Relaxed point defects in AsP2B3 (Cc)

Each is one defect in a periodic cell, named by the atoms that it adds and removes. Nearby atoms may have rearranged, and its site needn't be the most stable one. Unless it was free, the lattice is the bulk crystal's, which may come from another functional.

One P vacancy (As12B36P23, charge -3), relaxed in r2SCAN:
71
Lattice="0 -9.795 0 -6.5985 -4.8975 -5.3335 3.7643 0 -10.6595" pbc="T T T"
P -3.766 -12.219 -13.335
As -0.939 -10.617 -13.335
P -0.929 -7.314 -13.346
As -3.766 -5.751 -13.339
P -0.936 -4.083 -13.323
B -1.916 -8.906 -12.729
B 0.915 -4.003 -12.714
B -1.91 -12.313 -12.633
B 1.016 -10.618 -12.64
B 0.9 -7.417 -12.614
B -1.82 -5.707 -12.632
P -1.883 -12.264 -10.656
P -4.717 -10.629 -10.657
P 0.975 -10.632 -10.664
As -1.888 -8.967 -10.677
P -1.899 -5.718 -10.659
As 0.953 -4.076 -10.657
P 0.953 -7.364 -10.64
P 3.759 -5.674 -10.648
B -2.861 -10.683 -10.042
B 0.071 -8.988 -9.971
B -2.866 -7.274 -9.969
B 2.809 -7.26 -9.967
B -0.044 -5.785 -10.05
B -2.77 -4.087 -9.965
B -0.029 -2.386 -9.974
B 2.777 -0.846 -10.008
B 2.759 -4.253 -9.873
As -2.847 -10.607 -7.991
P 0.005 -8.983 -7.993
P -2.848 -7.322 -7.991
As 0.001 -5.725 -8
P -2.842 -4.086 -7.984
P 2.821 -4.106 -8
P -0.008 -2.43 -7.985
B -3.821 -8.894 -7.38
B 1.867 -8.907 -7.381
B -0.982 -4.007 -7.371
B -3.831 -12.311 -7.32
B -0.884 -10.603 -7.294
B -0.982 -7.411 -7.308
B -3.726 -5.708 -7.295
B 1.952 -5.725 -7.288
B 1.85 -2.532 -7.291
P -3.8 -12.25 -5.351
As -6.588 -13.918 -5.343
P -0.935 -10.611 -5.319
As 1.883 -8.956 -5.341
As -3.812 -8.913 -5.322
P -0.964 -7.363 -5.326
P -3.758 -5.715 -5.305
As -0.923 -4.048 -5.327
P 1.876 -2.48 -5.317
B -4.75 -10.66 -4.723
B -1.837 -8.988 -4.651
B -1.914 -5.76 -4.727
B -1.945 -2.372 -4.657
B 0.923 -0.88 -4.708
B 0.893 -7.28 -4.631
B -4.561 -7.229 -4.554
B -4.647 -4.076 -4.645
B 1.028 -4.109 -4.637
P -1.888 -8.981 -2.664
P 0.908 -7.326 -2.658
As -1.891 -5.726 -2.67
P 0.918 -4.058 -2.672
P -1.857 -2.433 -2.691
As 0.92 -0.862 -2.668
B -0.053 -2.532 -2.221
B -0.032 -8.926 -2.049
B 0.058 -5.696 -1.975

One P vacancy (As12B36P23, charge -1), loosely relaxed in r2SCAN:
71
Lattice="0 -9.795 0 -6.5985 -4.8975 -5.3335 3.7643 0 -10.6595" pbc="T T T"
As -1.06 -10.625 -13.548
P -0.938 -7.327 -13.339
P -0.925 -4.09 -13.341
B -1.928 -8.915 -12.753
B -1.928 -12.31 -12.682
B 0.943 -10.608 -12.704
B -1.821 -5.708 -12.663
B 0.929 -4.025 -12.69
B 0.919 -7.411 -12.617
P -1.91 -12.255 -10.694
P 0.896 -10.612 -10.693
As -1.909 -8.982 -10.696
P -1.884 -5.711 -10.693
As 3.747 -8.916 -10.64
P 0.914 -7.379 -10.638
As 0.917 -4.065 -10.646
P 3.748 -2.505 -10.646
B -2.876 -10.681 -10.063
B 2.759 -0.892 -10.053
B 0.017 -8.999 -9.969
B -2.857 -7.269 -9.999
B -0.046 -5.783 -10.043
B -2.761 -4.096 -9.999
B -0.078 -2.371 -9.975
B 2.668 -7.39 -9.876
B 2.757 -3.962 -9.871
P -5.592 -12.236 -7.961
As -2.813 -10.625 -8.019
P -0.007 -8.989 -7.987
P -2.792 -7.304 -8.019
P 2.8 -7.335 -7.977
As -5.658 -5.73 -7.954
As 0.012 -5.728 -7.993
P -2.779 -4.115 -8.025
P 2.803 -4.071 -7.975
P -0.012 -2.427 -7.987
As 2.806 -0.829 -7.992
P -5.59 -8.987 -7.944
B -3.733 -12.373 -7.365
B -3.732 -8.861 -7.426
B 1.836 -8.92 -7.353
B -0.953 -4.027 -7.37
B -0.881 -10.607 -7.293
B -0.961 -7.403 -7.296
B -3.678 -5.71 -7.295
B 1.944 -5.706 -7.284
B 1.83 -2.508 -7.265
P -3.791 -12.265 -5.414
As -3.78 -8.964 -5.399
B -4.966 -10.676 -5.278
P -0.947 -10.606 -5.314
As 1.866 -8.975 -5.306
P -0.951 -7.364 -5.304
P -3.745 -5.708 -5.298
P 1.866 -5.709 -5.313
As -0.953 -4.07 -5.31
P 1.863 -2.464 -5.291
B -4.747 -7.282 -4.658
B -4.65 -4.075 -4.655
B 0.9 -0.885 -4.672
B -1.836 -8.986 -4.636
B 0.903 -7.274 -4.613
B -1.881 -5.78 -4.627
B 0.994 -4.094 -4.597
B -1.943 -2.369 -4.644
P -1.886 -8.984 -2.663
P -1.899 -2.433 -2.666
As -1.742 -5.731 -2.502
B -0.026 -8.903 -2.027
B -0.033 -2.535 -1.954
B 0.512 -5.728 -1.608

One P vacancy (As12B36P23, charge -2, atomic moments summing to 0.5 μB), loosely relaxed in r2SCAN:
71
Lattice="0 -9.795 0 -6.5985 -4.8975 -5.3335 3.7643 0 -10.6595" pbc="T T T"
As -1.051 -10.628 -13.53
P -0.942 -7.334 -13.339
P -0.927 -4.088 -13.34
B -1.936 -12.312 -12.675
B 0.949 -10.607 -12.684
B -1.936 -8.919 -12.747
B -1.82 -5.71 -12.662
B 0.923 -4.024 -12.686
B 0.907 -7.412 -12.617
P -1.907 -12.256 -10.689
P 0.909 -10.611 -10.679
As -1.913 -8.987 -10.694
P -1.876 -5.712 -10.69
As 3.73 -8.921 -10.64
P 0.922 -7.386 -10.633
As 0.961 -4.065 -10.636
P 3.737 -2.492 -10.632
B -2.886 -10.684 -10.065
B 2.783 -0.878 -10.061
B 0.02 -8.993 -9.973
B -2.857 -7.269 -9.999
B -0.033 -5.779 -10.048
B -2.759 -4.1 -9.995
B -0.068 -2.379 -9.982
B 2.658 -7.416 -9.878
B 2.815 -3.984 -9.897
P -5.6 -12.234 -7.96
As -2.814 -10.625 -8.017
P -0.001 -8.988 -7.987
P -2.792 -7.301 -8.018
P 2.796 -7.343 -7.993
As -5.666 -5.726 -7.954
As 0.023 -5.727 -7.997
P -2.778 -4.112 -8.024
P 2.807 -4.066 -8.007
P -0.002 -2.428 -7.989
As 2.808 -0.827 -7.998
P -5.594 -8.985 -7.935
B -3.737 -12.375 -7.363
B -3.734 -8.856 -7.424
B -0.949 -4.028 -7.371
B -0.876 -10.609 -7.294
B 1.842 -8.914 -7.345
B -0.961 -7.402 -7.296
B -3.684 -5.708 -7.299
B 1.959 -5.702 -7.295
B 1.844 -2.513 -7.265
P -3.807 -12.263 -5.408
As -3.794 -8.966 -5.397
B -4.991 -10.668 -5.31
P -0.95 -10.607 -5.312
As 1.861 -8.98 -5.3
P -0.957 -7.364 -5.305
P -3.755 -5.703 -5.301
P 1.862 -5.707 -5.324
As -0.957 -4.066 -5.308
P 1.861 -2.465 -5.288
B -4.755 -7.275 -4.663
B -4.659 -4.075 -4.655
B 0.896 -0.889 -4.666
B -1.843 -8.99 -4.637
B 0.897 -7.273 -4.612
B -1.893 -5.778 -4.635
B 0.993 -4.095 -4.592
B -1.955 -2.366 -4.64
P -1.892 -8.983 -2.661
P -1.899 -2.433 -2.658
As -1.757 -5.729 -2.514
B -0.032 -8.895 -2.029
B -0.03 -2.532 -1.94
B 0.537 -5.724 -1.595

One As vacancy (As11B36P24, charge -3, atomic moments summing to 1 μB), relaxed in r2SCAN:
71
Lattice="0 -9.795 0 -6.5985 -4.8975 -5.3335 3.7643 0 -10.6595" pbc="T T T"
P -0.941 -4.088 -13.366
As -0.95 -10.631 -13.338
P -3.761 -8.985 -13.335
P -0.946 -7.323 -13.33
B -1.934 -12.322 -12.653
B -1.908 -8.912 -12.71
B -1.83 -5.704 -12.651
B 0.885 -4.009 -12.708
B 1.006 -10.6 -12.63
B 0.908 -7.42 -12.632
As -4.713 -13.863 -10.667
P -1.901 -12.272 -10.672
P -4.714 -10.599 -10.657
P 0.979 -10.608 -10.655
As -1.875 -8.969 -10.662
P 0.964 -7.368 -10.655
P 3.761 -5.752 -10.657
P -1.891 -5.702 -10.674
P 3.75 -2.438 -10.651
As 0.955 -4.064 -10.65
B -0.037 -5.786 -10.062
B -2.861 -10.682 -10.045
B 0.08 -8.986 -9.975
B -2.861 -7.276 -9.974
B -2.763 -4.084 -9.976
B 2.925 -4.095 -9.975
B -0.042 -2.369 -9.983
B 2.744 -0.97 -10.03
B 2.714 -7.17 -9.932
As -2.839 -10.631 -7.991
P 0.008 -8.984 -7.993
P -2.84 -7.323 -7.987
P 2.821 -7.329 -8.027
As 0 -5.724 -8.007
P -2.831 -4.088 -7.995
P -0.001 -2.426 -7.999
As 2.833 -0.813 -8.05
B -3.812 -8.912 -7.381
B 1.86 -8.908 -7.386
B -0.974 -4.011 -7.384
B -3.816 -12.323 -7.3
B -0.874 -10.601 -7.293
B -0.973 -7.423 -7.305
B -3.712 -5.704 -7.295
B 1.957 -5.713 -7.294
B 1.86 -2.51 -7.306
P -3.789 -12.309 -5.313
P -0.921 -10.595 -5.32
As -3.79 -8.973 -5.332
P -0.931 -7.385 -5.326
P -3.781 -5.678 -5.312
As -0.964 -4.068 -5.327
P 1.878 -2.474 -5.328
B -4.752 -10.701 -4.731
B -4.749 -7.268 -4.652
B -1.921 -5.805 -4.731
B -1.932 -2.36 -4.656
B 0.925 -0.882 -4.709
B -1.832 -8.986 -4.634
B 0.923 -7.276 -4.633
B -4.468 -4.095 -4.582
B 0.995 -4.086 -4.63
As -1.897 -5.723 -2.675
P 0.928 -4.086 -2.657
P -1.898 -2.427 -2.668
P -1.863 -8.981 -2.65
P 0.921 -7.35 -2.64
As 0.923 -0.805 -2.638
B -0.038 -8.91 -2.158
B 0.055 -5.718 -1.967
B -0.041 -2.514 -1.973

One As vacancy (As11B36P24, charge -1, atomic moments summing to 0.9 μB), loosely relaxed in r2SCAN:
71
Lattice="0 -9.795 0 -6.5985 -4.8975 -5.3335 3.7643 0 -10.6595" pbc="T T T"
As -0.947 -10.624 -13.331
P -3.767 -8.983 -13.33
P -0.951 -7.324 -13.326
P -0.938 -4.087 -13.334
B -1.916 -8.91 -12.712
B 0.912 -4.009 -12.699
B -1.921 -12.317 -12.647
B 1.004 -10.598 -12.63
B 0.905 -7.415 -12.642
B -1.829 -5.704 -12.643
P -1.905 -12.272 -10.667
P -4.708 -10.6 -10.67
P 0.951 -10.617 -10.656
As -1.885 -8.966 -10.663
P 0.961 -7.391 -10.667
P -1.883 -5.711 -10.667
As 0.946 -4.072 -10.653
P 3.757 -2.45 -10.652
B -0.026 -5.792 -10.054
B -2.86 -10.678 -10.048
B 0.068 -8.993 -9.973
B -2.864 -7.275 -9.974
B 2.75 -7.2 -9.956
B -2.773 -4.092 -9.973
B 2.899 -4.104 -9.97
B -0.054 -2.385 -9.978
B 2.719 -1.003 -9.998
As -2.837 -10.624 -7.997
P 0.001 -8.986 -7.998
P -2.84 -7.32 -7.991
P 2.831 -7.347 -8.023
As -0.002 -5.729 -8.004
P -2.827 -4.086 -7.997
P -0.003 -2.428 -7.997
As 2.826 -0.827 -8.017
B -3.807 -8.907 -7.384
B 1.856 -8.918 -7.39
B -0.972 -4.015 -7.382
B -3.809 -12.317 -7.306
B -0.88 -10.605 -7.3
B -0.978 -7.418 -7.309
B -3.714 -5.7 -7.297
B 1.953 -5.713 -7.309
B 1.851 -2.522 -7.298
P -3.777 -12.276 -5.325
P -6.582 -10.649 -5.346
P -0.934 -10.6 -5.323
As -3.785 -8.964 -5.336
As 1.878 -8.968 -5.34
P -0.947 -7.367 -5.329
P -3.783 -5.691 -5.322
As -0.947 -4.067 -5.332
P 1.874 -2.47 -5.319
B -4.74 -10.687 -4.72
B -1.915 -5.783 -4.718
B 0.915 -0.881 -4.702
B -1.833 -8.981 -4.644
B -4.75 -7.268 -4.646
B 0.914 -7.271 -4.65
B -4.488 -4.077 -4.576
B 1.003 -4.089 -4.632
B -1.913 -2.37 -4.643
P -1.875 -8.978 -2.661
P 0.934 -7.329 -2.662
As -1.887 -5.724 -2.668
P 0.938 -4.079 -2.657
P -1.887 -2.422 -2.658
As 0.924 -0.799 -2.632
B -0.043 -8.884 -2.183
B 0.065 -5.71 -1.976
B -0.031 -2.508 -1.969

One As vacancy (As11B36P24, charge -2, atomic moments summing to 1.5 μB), relaxed in r2SCAN:
71
Lattice="0 -9.795 0 -6.5985 -4.8975 -5.3335 3.7643 0 -10.6595" pbc="T T T"
P -0.947 -4.088 -13.351
As -0.945 -10.63 -13.334
P -3.762 -8.983 -13.334
P -0.944 -7.324 -13.327
B -1.929 -12.321 -12.65
B -1.911 -8.911 -12.714
B 0.9 -4.014 -12.704
B 1.006 -10.602 -12.633
B 0.91 -7.423 -12.633
B -1.83 -5.705 -12.647
P -1.901 -12.27 -10.669
P -4.712 -10.597 -10.658
P 0.973 -10.608 -10.657
As -1.878 -8.968 -10.665
P 0.968 -7.373 -10.654
P -1.892 -5.703 -10.671
P 3.761 -5.749 -10.656
As 0.949 -4.072 -10.655
P 3.754 -2.441 -10.652
B -0.039 -5.791 -10.059
B -2.859 -10.679 -10.046
B 0.078 -8.987 -9.974
B -2.862 -7.276 -9.977
B -2.778 -4.086 -9.975
B 2.919 -4.093 -9.981
B -0.043 -2.374 -9.984
B 2.746 -0.972 -10.026
B 2.724 -7.175 -9.934
As -2.838 -10.628 -7.994
P 0.008 -8.984 -7.998
P -2.838 -7.323 -7.992
P 2.822 -7.329 -8.029
As 0.003 -5.728 -8.006
P -2.83 -4.087 -7.997
P 0 -2.426 -7.998
As 2.832 -0.814 -8.042
B -3.811 -8.91 -7.383
B 1.862 -8.908 -7.39
B -0.971 -4.014 -7.383
B -3.813 -12.319 -7.304
B -0.879 -10.603 -7.299
B -0.976 -7.418 -7.306
B -3.714 -5.706 -7.3
B 1.959 -5.711 -7.294
B 1.861 -2.512 -7.307
P -3.791 -12.29 -5.322
P -0.932 -10.602 -5.32
As -3.785 -8.97 -5.334
As 1.875 -8.965 -5.338
P -0.942 -7.373 -5.324
P -3.784 -5.69 -5.322
As -0.952 -4.069 -5.33
P 1.878 -2.474 -5.329
B -4.749 -10.693 -4.726
B -4.749 -7.271 -4.651
B -1.92 -5.792 -4.721
B 0.92 -0.886 -4.705
B -1.833 -8.984 -4.634
B 0.915 -7.269 -4.634
B -4.517 -4.092 -4.596
B 1.001 -4.085 -4.628
B -1.921 -2.37 -4.649
As -1.89 -5.729 -2.667
P 0.933 -4.086 -2.655
P -1.889 -2.428 -2.662
P -1.858 -8.983 -2.649
P 0.923 -7.349 -2.644
As 0.923 -0.803 -2.64
B -0.032 -8.908 -2.15
B 0.065 -5.718 -1.965
B -0.031 -2.512 -1.97

One B vacancy (As12B35P24, charge -3), loosely relaxed in r2SCAN:
71
Lattice="0 -9.795 0 -6.5985 -4.8975 -5.3335 3.7643 0 -10.6595" pbc="T T T"
P -2.819 -10.596 -15.965
P -2.834 -7.372 -15.983
As -0.944 -10.624 -13.466
P -3.766 -12.219 -13.33
P -3.762 -8.984 -13.334
P -0.953 -7.336 -13.337
As -3.771 -5.726 -13.331
P -0.944 -4.077 -13.335
B -1.906 -8.93 -12.713
B 0.907 -4.011 -12.713
B -1.908 -12.292 -12.636
B 0.975 -10.606 -12.621
B 0.902 -7.417 -12.642
B -1.81 -5.706 -12.639
P -1.898 -12.265 -10.673
P -4.7 -10.609 -10.655
P 0.94 -10.606 -10.665
As -1.899 -8.971 -10.679
P 0.931 -7.375 -10.657
P -1.88 -5.709 -10.672
As 0.928 -4.052 -10.66
B -2.859 -10.683 -10.043
B 0.045 -8.988 -9.974
B -2.856 -7.27 -9.974
B 2.78 -7.252 -9.984
B -0.032 -5.779 -10.049
B -2.756 -4.096 -9.97
B 2.863 -4.095 -9.979
B -0.056 -2.369 -9.977
B 2.793 -0.879 -10.045
P -5.652 -12.217 -7.982
As -2.845 -10.625 -7.988
P -5.643 -8.989 -7.982
P -0.004 -8.988 -7.998
P -2.841 -7.333 -7.993
As -0.004 -5.728 -7.998
P -2.829 -4.092 -8.003
P -0.013 -2.426 -7.997
B -3.794 -8.894 -7.354
B 1.853 -8.905 -7.382
B -0.974 -4.016 -7.379
B -3.789 -12.338 -7.294
B -0.89 -10.607 -7.298
B -0.981 -7.418 -7.306
B -3.711 -5.714 -7.3
B 1.953 -5.707 -7.302
B 1.847 -2.522 -7.307
As -6.591 -13.852 -5.326
P -3.768 -12.266 -5.33
P -0.956 -10.606 -5.322
As -3.829 -9.049 -5.288
As 1.882 -8.967 -5.331
P -0.952 -7.377 -5.323
P -3.783 -5.723 -5.324
As -0.933 -4.075 -5.324
P 1.881 -2.472 -5.325
B -4.731 -7.283 -4.659
B -1.924 -5.787 -4.726
B -4.619 -4.092 -4.658
B -1.923 -2.404 -4.657
B 0.903 -0.887 -4.716
B -1.837 -8.97 -4.649
B 0.911 -7.269 -4.635
B 1.018 -4.099 -4.631
P -1.889 -8.992 -2.667
As -1.878 -5.727 -2.673
P -1.897 -2.422 -2.665
As 0.932 -0.829 -2.665
B -0.035 -8.905 -2.046
B -0.039 -2.524 -1.974
B 0.054 -5.705 -1.944

One B vacancy (As12B35P24, charge -2, atomic moments summing to 0.6 μB), relaxed in r2SCAN:
71
Lattice="0 -9.795 0 -6.5985 -4.8975 -5.3335 3.7643 0 -10.6595" pbc="T T T"
P -2.836 -10.646 -15.964
P -2.835 -7.388 -15.984
As -0.956 -10.587 -13.438
P -3.774 -12.223 -13.328
P -3.763 -8.985 -13.326
P -0.954 -7.328 -13.328
As -3.771 -5.727 -13.331
P -0.943 -4.066 -13.332
B -1.913 -8.912 -12.697
B 0.908 -4.01 -12.711
B -1.912 -12.282 -12.647
B 0.976 -10.597 -12.625
B 0.904 -7.414 -12.641
B -1.813 -5.7 -12.642
P -1.896 -12.26 -10.675
P -4.705 -10.605 -10.658
P 0.938 -10.609 -10.663
As -1.9 -8.966 -10.667
As 3.758 -8.97 -10.654
P -4.717 -7.37 -10.658
P 0.919 -7.381 -10.658
P -1.882 -5.708 -10.671
As 0.933 -4.062 -10.659
B -2.859 -10.677 -10.047
B 0.043 -8.993 -9.97
B -2.859 -7.271 -9.968
B 2.76 -7.279 -9.979
B -0.034 -5.782 -10.048
B -2.758 -4.094 -9.979
B 2.883 -4.114 -9.969
B -0.05 -2.373 -9.975
B 2.792 -0.894 -10.044
P -5.657 -12.222 -7.995
As -2.839 -10.627 -7.998
P -5.649 -8.995 -7.977
P -0.004 -8.985 -7.996
P -2.84 -7.334 -7.987
As -0.003 -5.727 -7.999
P -2.823 -4.099 -8.013
P -0.011 -2.428 -7.994
B -3.796 -8.91 -7.351
B 1.852 -8.91 -7.382
B -0.975 -4.016 -7.38
B -3.791 -12.339 -7.326
B -0.886 -10.605 -7.302
B -0.98 -7.413 -7.306
B -3.713 -5.714 -7.305
B 1.951 -5.708 -7.302
B 1.848 -2.521 -7.307
P -3.766 -12.278 -5.379
P -0.943 -10.599 -5.325
As -3.771 -9.033 -5.283
As 1.882 -8.967 -5.334
P -0.942 -7.362 -5.327
P -3.773 -5.72 -5.332
As -0.944 -4.065 -5.328
B -1.92 -5.778 -4.723
B -4.646 -4.073 -4.651
B -1.931 -2.375 -4.652
B 0.911 -0.886 -4.715
B -1.81 -8.96 -4.643
B -4.735 -7.292 -4.649
B 0.914 -7.268 -4.642
B 1.011 -4.092 -4.625
P -1.882 -8.986 -2.663
As -1.881 -5.725 -2.67
P -1.903 -2.417 -2.663
As 0.931 -0.833 -2.665
B -0.03 -8.909 -2.045
B -0.04 -2.526 -1.974
B 0.059 -5.716 -1.943

One interstitial P atom (As12B36P25, charge +1), loosely relaxed in r2SCAN:
73
Lattice="0 -9.795 0 -6.5985 -4.8975 -5.3335 3.7643 0 -10.6595" pbc="T T T"
P -2.839 -7.387 -15.974
As -2.87 -13.921 -15.874
P -2.84 -10.61 -15.95
As -0.951 -10.635 -13.312
P -0.956 -7.339 -13.319
P -0.935 -4.109 -13.307
B -1.926 -8.924 -12.712
B 0.93 -4.04 -12.716
B -1.923 -12.331 -12.636
B 1.001 -10.621 -12.624
B 0.899 -7.431 -12.635
B -1.836 -5.721 -12.63
As -4.575 -14.082 -10.732
P -1.895 -12.284 -10.664
P 0.936 -10.625 -10.654
As -1.91 -8.996 -10.667
P 0.933 -7.386 -10.661
P -1.868 -5.745 -10.666
As 0.943 -4.084 -10.677
B -0.019 -5.796 -10.075
B -2.888 -10.724 -10.041
B 0.051 -9.005 -9.982
B -2.907 -7.304 -10.027
B 2.775 -7.297 -9.954
B 2.884 -4.087 -9.966
B -0.042 -2.394 -9.985
B 2.767 -0.931 -10
B -2.705 -4.115 -9.947
P -2.907 -7.341 -8.085
As -0.012 -5.725 -8.051
As -2.842 -10.638 -7.987
P -5.656 -9.013 -7.991
P -0.034 -8.989 -8.022
P 2.818 -7.32 -7.99
P -2.818 -4.112 -7.969
P 2.83 -4.073 -8.024
P -0.018 -2.441 -8.009
As 2.795 -0.855 -7.976
P -5.547 -12.239 -7.513
B -1.08 -7.405 -7.5
B -3.815 -8.927 -7.39
B 1.823 -8.895 -7.412
B 1.954 -5.675 -7.374
B -0.967 -4.027 -7.387
B -0.887 -10.616 -7.314
B -3.729 -5.729 -7.309
B 1.82 -2.543 -7.312
B -3.682 -12.329 -7.166
P -1.164 -7.284 -5.602
P 1.902 -5.608 -5.43
P 1.852 -2.539 -5.356
P -0.933 -10.607 -5.335
As -3.786 -8.981 -5.334
P -3.812 -5.708 -5.328
As -0.958 -4.055 -5.338
P -3.721 -12.271 -5.234
B 0.611 -6.903 -5.168
B -1.971 -5.738 -4.751
B -4.74 -10.69 -4.694
B -1.783 -8.951 -4.659
B 0.913 -0.985 -4.723
B -4.754 -7.292 -4.637
B -4.659 -4.095 -4.605
B 0.978 -4.098 -4.637
B -1.881 -2.369 -4.594
P 0.621 -8.212 -3.974
As -1.87 -5.768 -2.688
P -1.89 -8.99 -2.647
P -1.869 -2.445 -2.639
As 0.926 -0.882 -2.644
B -0.032 -2.559 -1.951
B -0.064 -8.973 -1.886
B 0.066 -5.705 -1.918

One interstitial P atom (As12B36P25, charge -1), loosely relaxed in r2SCAN:
73
Lattice="0 -9.795 0 -6.5985 -4.8975 -5.3335 3.7643 0 -10.6595" pbc="T T T"
As -0.969 -10.616 -13.376
P -0.934 -7.318 -13.317
P -0.926 -4.081 -13.325
B -1.926 -8.898 -12.719
B 0.923 -4 -12.683
B -1.934 -12.313 -12.646
B 0.99 -10.604 -12.64
B 0.922 -7.421 -12.603
B -1.82 -5.7 -12.642
P -1.931 -12.234 -10.661
P 0.922 -10.602 -10.659
As -1.938 -8.989 -10.666
P -1.901 -5.7 -10.666
As 3.753 -8.883 -10.646
P 0.815 -7.434 -10.611
As 0.816 -3.977 -10.627
P 3.745 -2.483 -10.634
P 2.758 -5.65 -10.477
B -2.902 -10.678 -10.053
B 2.801 -0.875 -10.071
B -0.028 -9.034 -9.96
B -2.871 -7.266 -9.984
B -0.075 -5.776 -10.029
B -2.774 -4.084 -9.982
B -0.123 -2.31 -9.953
B 2.543 -7.394 -9.758
B 2.709 -3.914 -9.795
P -5.589 -12.277 -8.145
P -5.584 -8.924 -8.081
As -2.824 -10.617 -8.003
P -0.013 -9.002 -7.984
P -2.811 -7.308 -8.005
As -5.667 -5.724 -7.957
As 0.001 -5.722 -7.986
P -2.794 -4.093 -8.005
P -0.018 -2.405 -7.978
As 2.829 -0.83 -8.026
P 2.77 -7.368 -7.878
P 2.788 -4.03 -7.902
B -3.762 -8.881 -7.397
B -0.954 -4.013 -7.372
B -3.754 -12.33 -7.337
B -0.887 -10.604 -7.278
B 1.84 -8.967 -7.345
B -0.966 -7.412 -7.306
B -3.698 -5.701 -7.296
B 1.941 -5.697 -7.265
B 1.836 -2.465 -7.265
P -5.849 -11.101 -5.869
P -3.632 -12.293 -5.328
P -0.923 -10.607 -5.302
As 1.883 -9.018 -5.344
As -3.686 -8.903 -5.342
P -0.917 -7.361 -5.331
P -3.753 -5.698 -5.316
P 1.878 -5.708 -5.325
As -0.896 -4.089 -5.323
P 1.873 -2.43 -5.323
B -4.45 -10.647 -4.743
B 0.948 -7.324 -4.736
B -1.894 -5.784 -4.685
B 1.046 -4.058 -4.68
B 0.908 -0.885 -4.665
B -1.771 -8.958 -4.628
B -4.739 -7.271 -4.636
B -4.627 -4.059 -4.635
B -1.826 -2.421 -4.629
P -1.876 -8.976 -2.657
P -1.875 -2.434 -2.652
As -1.808 -5.722 -2.598
B 0.28 -5.702 -2.289
B -0.021 -8.884 -2.052
B -0.026 -2.539 -1.958

One interstitial P atom (As12B36P25, charge -3), loosely relaxed in r2SCAN:
73
Lattice="0 -9.795 0 -6.5985 -4.8975 -5.3335 3.7643 0 -10.6595" pbc="T T T"
P -2.817 -10.593 -15.968
P -2.833 -7.359 -15.979
As -1.013 -10.67 -13.301
P -0.975 -7.334 -13.312
P -0.934 -4.103 -13.338
B 0.94 -4.076 -12.753
B -1.942 -8.927 -12.703
B -1.966 -12.354 -12.641
B 0.85 -7.488 -12.6
B -1.847 -5.706 -12.642
B 0.873 -10.764 -12.529
As -4.704 -13.883 -10.692
P -1.911 -12.278 -10.653
As -1.916 -8.975 -10.659
P 0.918 -7.37 -10.655
P -1.894 -5.699 -10.679
As 0.945 -4.076 -10.71
P 0.906 -10.66 -10.614
B -0.029 -5.759 -10.097
B 2.773 -0.887 -10.056
B -2.874 -10.69 -10.028
B 0.055 -9.005 -9.978
B -2.909 -7.266 -10.026
B 2.777 -7.268 -9.98
B -2.769 -4.087 -9.961
B 2.885 -4.082 -9.955
B -0.061 -2.416 -9.945
P -2.872 -7.293 -8.076
As 0.013 -5.682 -8.075
As -2.764 -10.585 -7.978
P -5.638 -8.969 -7.975
P 0.003 -8.97 -8.028
P 2.802 -7.339 -7.999
P -2.805 -4.066 -7.972
P 2.805 -4.093 -7.988
P -0.019 -2.432 -7.994
As 2.8 -0.827 -8.015
P -5.351 -12.029 -7.768
B -1.019 -7.358 -7.559
B -3.775 -8.879 -7.378
B 1.84 -8.907 -7.401
B -0.964 -4.012 -7.371
B -0.831 -10.58 -7.305
B -3.719 -5.691 -7.32
B 1.931 -5.719 -7.303
B 1.825 -2.525 -7.321
B -3.616 -12.252 -7.173
P -1.033 -7.173 -5.717
P 1.853 -2.481 -5.353
P -0.927 -10.618 -5.33
As -3.745 -8.934 -5.313
P -3.792 -5.682 -5.346
P 1.856 -5.722 -5.305
As -0.96 -4.047 -5.318
P -3.711 -12.239 -5.244
B -1.94 -5.747 -4.81
B -4.725 -10.667 -4.685
B 0.91 -7.328 -4.694
B 0.913 -0.89 -4.723
B -1.777 -9.024 -4.63
B -4.748 -7.259 -4.635
B -4.649 -4.061 -4.647
B 0.994 -4.098 -4.623
B -1.883 -2.353 -4.576
P -0.471 -8.079 -3.682
As -1.826 -5.852 -2.728
As 0.935 -0.854 -2.67
P -1.883 -2.472 -2.631
P -2.124 -9.176 -2.463
B -0.064 -8.976 -2.086
B -0.017 -2.518 -1.951
B 0.136 -5.668 -1.92
As -0.016 -8.944 -0.032
